Relaxed point defects in Ru3Pt (Pm-3m)

Each is one defect in a periodic cell, named by the atoms that it adds and removes. Nearby atoms may have rearranged, and its site needn't be the most stable one. Unless it was free, the lattice is the bulk crystal's, which may come from another functional.

One Ru vacancy (Pt12Ru35), relaxed in r2SCAN:
47
Lattice="3.8173 7.6347 3.8173 3.8173 3.8173 -7.6347 -7.6347 3.8173 3.8173" pbc="T T T"
Pt 3.815 3.835 -7.617
Ru 1.912 3.828 -5.726
Ru 1.909 1.919 -3.812
Ru 1.909 5.723 -3.815
Pt 0 7.635 -3.817
Pt 3.819 7.617 -3.835
Ru 1.914 9.533 -3.81
Ru 5.726 9.543 -3.817
Ru -0.005 1.906 -1.877
Ru -1.902 3.825 -1.897
Ru 1.909 3.817 -1.909
Ru -0.006 5.745 -1.932
Ru 3.822 5.729 -1.94
Ru -3.817 5.76 -1.905
Ru -1.906 7.632 -1.904
Ru 1.922 7.643 -1.915
Ru -0.008 9.547 -1.902
Ru 3.845 9.564 -1.909
Ru -1.912 11.441 -1.909
Ru 1.909 11.452 -1.909
Pt -0.001 3.802 0.011
Ru -1.909 5.726 0
Ru 1.908 5.716 -0.005
Pt -3.817 7.65 -0.011
Pt 0.005 7.63 0.002
Pt 3.817 7.635 0
Ru -1.905 9.545 0.003
Ru 1.909 9.539 -0.001
Pt 3.813 11.447 0.002
Pt 0.005 11.458 0.006
Ru 1.903 13.371 -0.008
Ru -1.911 3.82 1.904
Ru -3.811 5.707 1.932
Ru 0 5.692 1.905
Ru -1.915 7.627 1.897
Ru 1.914 7.632 1.916
Ru 0 9.543 1.909
Ru -1.914 11.454 1.901
Ru -5.726 5.729 3.815
Pt -3.813 7.64 3.815
Pt -0.005 7.629 3.811
Ru -1.909 9.547 3.818
Ru 1.905 9.542 3.814
Pt -0.005 11.456 3.815
Ru -3.845 9.523 5.727
Ru 0.008 9.54 5.72
Ru -1.922 11.444 5.732

One Pt vacancy (Pt11Ru36), relaxed in r2SCAN:
47
Lattice="3.8173 7.6347 3.8173 3.8173 3.8173 -7.6347 -7.6347 3.8173 3.8173" pbc="T T T"
Ru 1.954 3.817 -5.771
Ru 3.825 5.68 -5.776
Ru 1.909 1.909 -3.817
Pt 0.001 3.817 -3.818
Ru 1.907 5.735 -3.815
Ru -1.95 5.774 -3.815
Pt -0.013 7.639 -3.817
Pt 3.828 7.635 -3.828
Ru 5.776 9.589 -3.825
Ru -3.815 5.774 -1.95
Ru -1.909 3.817 -1.909
Ru 1.913 3.822 -1.914
Ru 0.006 5.721 -1.904
Ru 3.817 5.726 -1.909
Ru -1.945 7.639 -1.945
Ru 1.91 7.635 -1.91
Ru 3.815 9.534 -1.907
Ru 0.003 9.554 -1.897
Ru 1.914 11.447 -1.913
Pt -3.818 3.817 0.001
Pt -0.002 3.799 -0.002
Ru -1.904 5.721 0.006
Ru 1.897 5.716 -0.003
Pt -3.817 7.639 -0.013
Pt 0 7.635 0
Pt 3.817 7.63 0.013
Ru 1.904 9.548 -0.006
Ru -1.897 9.554 0.003
Pt 0.002 11.471 0.002
Ru -3.817 1.909 1.909
Ru -1.914 3.822 1.913
Ru 1.909 3.817 1.909
Ru -3.815 5.735 1.907
Ru -0.003 5.716 1.897
Ru -1.91 7.635 1.91
Ru 1.945 7.63 1.945
Ru -0.006 9.548 1.904
Ru -1.913 11.447 1.914
Ru -5.771 3.817 1.954
Ru 3.815 9.495 1.95
Ru -5.776 5.68 3.825
Ru -1.909 5.726 3.817
Pt -3.828 7.635 3.828
Pt 0.013 7.63 3.817
Ru -1.907 9.534 3.815
Ru 1.95 9.495 3.815
Ru -3.825 9.589 5.776
